Relaxed point defects in KSnBr3 (Pnma)

Each is one defect in a periodic cell, named by the atoms that it adds and removes. Nearby atoms may have rearranged, and its site needn't be the most stable one. Unless it was free, the lattice is the bulk crystal's, which may come from another functional.

One K vacancy (Br36K11Sn12, charge -1), relaxed in r2SCAN:
59
Lattice="-8.2512 0 7.6419 0 -11.1677 7.6419 8.2512 11.1677 7.6419" pbc="T T T"
Br -1.685 0.614 2.41
Sn -4.096 0.002 3.795
K -0.725 -2.768 4.083
Br 1.659 -0.801 5.306
Br -2.516 -4.904 6.225
Br -2.483 -0.658 6.19
Br -0.299 -8.39 6.694
Br -0.259 2.802 6.793
K -4.847 -2.721 7.399
Sn 0.019 0.031 7.622
Sn 0.017 5.545 7.626
Sn 0.015 -5.597 7.681
Sn -8.223 0.021 7.67
K 4.835 2.786 7.841
K -3.388 2.785 7.912
Br 0.271 -2.801 8.557
Br -5.569 0.456 8.907
Br 2.53 0.681 9.076
Br 2.534 4.909 9.079
Br -1.66 -6.198 10.033
Br 6.635 4.875 10.033
Br -1.576 4.958 10.044
Br -1.592 0.621 10.054
Br 4.431 8.341 10.534
Br -3.849 -2.8 10.562
Br 4.424 -2.747 10.551
K 0.7 2.779 11.171
Sn -4.102 -5.584 11.43
Sn 4.04 -5.618 11.442
Sn -4.202 0.038 11.452
Sn 4.132 0.008 11.473
Sn 4.134 5.57 11.49
K -0.741 -2.796 11.709
Br -4.412 2.808 12.313
Br -4.406 -8.406 12.376
Br 3.78 2.81 12.455
Br -6.737 -4.958 12.855
Br 1.663 -4.783 12.923
Br 1.579 -0.658 12.868
Br 1.601 6.283 12.888
Br -2.481 -4.929 13.83
Br -2.546 -0.676 13.885
Br 5.747 -0.658 13.866
Br -2.532 6.237 13.876
Br -0.306 2.798 14.327
K -4.851 -2.902 15.039
K 3.407 -2.751 15.037
Sn -0.03 -0.021 15.276
Sn -0.017 5.579 15.266
K 4.886 2.792 15.593
Br 0.301 -2.763 16.232
Br 0.271 8.36 16.196
Br -5.574 -6.051 16.549
Br 2.531 0.661 16.684
Br 2.525 4.911 16.686
Br -1.604 0.699 17.69
K 0.747 2.803 18.851
K -0.748 -2.815 19.369
Br 1.5 -0.667 20.526
